Relaxed crystal structures

Hf6InN (R-3), relaxed in r2SCAN:
{"group": "R-3", "cell": {"a": 8.468, "c": 7.592}, "sites": [["Hf", "18f", 0.0723, 0.2483, 0.6601], ["In", "3a", 0, 0, 0], ["N", "3b", 0, 0, 0.5]]}

In2HfN2 (P-3m1), relaxed in r2SCAN:
{"group": "P-3m1", "cell": {"a": 3.257, "c": 9.425}, "sites": [["Hf", "1a", 0, 0, 0], ["N", "2d", "1/3", "2/3", 0.1232], ["In", "2d", "2/3", "1/3", 0.3075]]}

In2ThN2 (P3m1), relaxed in r2SCAN:
{"group": "P3m1", "cell": {"a": 3.659, "c": 8.968}, "sites": [["Th", "1a", 0, 0, 0], ["N", "1b", "1/3", "2/3", 0.1664], ["N", "1c", "2/3", "1/3", 0.8948], ["In", "1c", "2/3", "1/3", 0.3153], ["In", "1c", "2/3", "1/3", 0.6461]]}

In2ThN2 (Cm), relaxed in r2SCAN:
{"group": "Cm", "cell": {"a": 6.37, "b": 3.683, "c": 8.832, "beta": 93.27}, "sites": [["In", "2a", 0, 0, 0], ["In", "2a", 0.1285, 0, 0.6785], ["Th", "2a", 0.3671, 0, 0.32], ["N", "2a", 0.04, 0, 0.4281], ["N", "2a", 0.6861, 0, 0.1538]]}

InAs (F-43m), relaxed in r2SCANh:
{"group": "F-43m", "cell": {"a": 6.091}, "sites": [["In", "4a", 0, 0, 0], ["As", "4c", 0.25, 0.25, 0.25]]}

InAs (P42/mnm), relaxed in r2SCAN:
{"group": "P4_2/mnm", "cell": {"a": 7.454, "c": 4.325}, "sites": [["In", "4g", 0.3226, 0.6774, 0], ["As", "4f", 0.3188, 0.3188, 0]]}

In9B28N37 (P3), relaxed in r2SCAN:
{"group": "P3", "cell": {"a": 6.586, "c": 22.142}, "sites": [["In", "3d", 0.6666, -0.0001, 0], ["N", "3d", 0.3334, 0.0001, 0], ["In", "3d", 0.3333, 0.0001, 0.1067], ["N", "3d", 0.6666, -0.0001, 0.1062], ["In", "3d", 0.3335, 0.0001, 0.8933], ["N", "3d", 0.6666, -0.0001, 0.8938], ["B", "1b", "1/3", "2/3", 0.2679], ["B", "3d", 0.1909, 0.2383, 0.2659], ["B", "3d", 0.4764, 0.0952, 0.2669], ["N", "1c", "2/3", "1/3", 0.267], ["N", "3d", 0.8093, 0.7618, 0.2655], ["N", "3d", 0.5237, 0.9047, 0.2677], ["N", "1b", "1/3", "2/3", 0.4224], ["N", "3d", 0.1905, 0.2381, 0.4224], ["N", "3d", 0.4762, 0.0952, 0.4224], ["B", "1c", "2/3", "1/3", 0.4224], ["B", "3d", 0.8095, 0.7619, 0.4224], ["B", "3d", 0.5238, 0.9048, 0.4224], ["B", "1b", "1/3", "2/3", 0.5779], ["B", "3d", 0.1905, 0.2381, 0.5779], ["B", "3d", 0.4762, 0.0952, 0.5779], ["N", "1c", "2/3", "1/3", 0.578], ["N", "3d", 0.8095, 0.7619, 0.5779], ["N", "3d", 0.5238, 0.9048, 0.5779], ["N", "1b", "1/3", "2/3", 0.7347], ["N", "3d", 0.1903, 0.2381, 0.7323], ["N", "3d", 0.4761, 0.0952, 0.7346], ["B", "1c", "2/3", "1/3", 0.7347], ["B", "3d", 0.8099, 0.7621, 0.7328], ["B", "3d", 0.5241, 0.9047, 0.7342]]}

InAs (P63mc), relaxed in r2SCAN:
{"group": "P6_3mc", "cell": {"a": 4.311, "c": 7.083}, "sites": [["In", "2b", "1/3", "2/3", 0], ["As", "2b", "1/3", "2/3", 0.3744]]}

InAs (Pbam), relaxed in r2SCAN:
{"group": "Pbam", "cell": {"a": 15.021, "b": 7.186, "c": 4.322}, "sites": [["In", "4g", 0.0914, 0.3255, 0], ["As", "4g", 0.086, 0.6969, 0], ["As", "4h", 0.1691, 0.1922, 0.5], ["In", "4h", 0.1657, 0.8231, 0.5]]}
